Relaxed crystal structures

Mg30CdZnO32 (P4/mmm), relaxed in HSE06:
{"group": "P4/mmm", "cell": {"a": 8.451, "c": 8.454}, "sites": [["Mg", "1a", 0, 0, 0], ["Mg", "1c", 0.5, 0.5, 0], ["Mg", "2e", 0, 0.5, 0.5], ["Mg", "2f", 0, 0.5, 0], ["Mg", "4j", 0.2502, 0.2502, 0], ["Mg", "4k", 0.2524, 0.2524, 0.5], ["Mg", "8s", 0.2524, 0, 0.2477], ["Mg", "8t", 0.2502, 0.5, 0.2497], ["Cd", "1b", 0, 0, 0.5], ["Zn", "1d", 0.5, 0.5, 0.5], ["O", "2g", 0, 0, 0.2367], ["O", "2h", 0.5, 0.5, 0.2464], ["O", "4i", 0, 0.5, 0.2479], ["O", "4l", 0.2519, 0, 0], ["O", "4m", 0.2632, 0, 0.5], ["O", "4n", 0.2503, 0.5, 0], ["O", "4o", 0.2492, 0.5, 0.5], ["O", "8r", 0.2499, 0.2499, 0.2505]]}

ZnBeO2 (I-42d), relaxed in HSE06:
{"group": "I-42d", "cell": {"a": 4.258, "c": 7.93}, "sites": [["Zn", "4a", 0, 0, 0], ["Be", "4b", 0, 0, 0.5], ["O", "8d", 0.3123, 0.25, 0.125]]}

Li2ZnGeO4 (Pc), relaxed in HSE06:
{"group": "Pc", "cell": {"a": 5.04, "b": 5.437, "c": 8.089, "beta": 128.33}, "sites": [["Li", "2a", 0, 0.1625, 0], ["Li", "2a", 0.2513, 0.3276, 0.7513], ["Zn", "2a", 0.7467, 0.3342, 0.2478], ["Ge", "2a", 0.495, 0.1683, 0.5002], ["O", "2a", 0.1453, 0.1756, 0.4995], ["O", "2a", 0.3792, 0.3212, 0.2721], ["O", "2a", 0.6079, 0.1373, 0.0008], ["O", "2a", 0.8358, 0.321, 0.7278]]}

Na2ZnGeO4 (Pc), relaxed in HSE06:
{"group": "Pc", "cell": {"a": 5.362, "b": 5.626, "c": 8.891, "beta": 126.96}, "sites": [["Na", "2a", 0, 0.1743, 0], ["Na", "2a", 0.2531, 0.3231, 0.7553], ["Zn", "2a", 0.7385, 0.3143, 0.2497], ["Ge", "2a", 0.4876, 0.1847, 0.5025], ["O", "2a", 0.1362, 0.2056, 0.4764], ["O", "2a", 0.4236, 0.2947, 0.2972], ["O", "2a", 0.5972, 0.1165, 0.0288], ["O", "2a", 0.7751, 0.347, 0.7046]]}

CsHoZnTe3 (Cmcm), relaxed in HSE06:
{"group": "Cmcm", "cell": {"a": 4.415, "b": 17.212, "c": 11.662}, "sites": [["Cs", "4c", 0, 0.2528, 0.25], ["Ho", "4a", 0, 0, 0], ["Zn", "4c", 0, 0.5358, 0.25], ["Te", "4c", 0, 0.9405, 0.25], ["Te", "8f", 0, 0.3823, 0.5581]]}
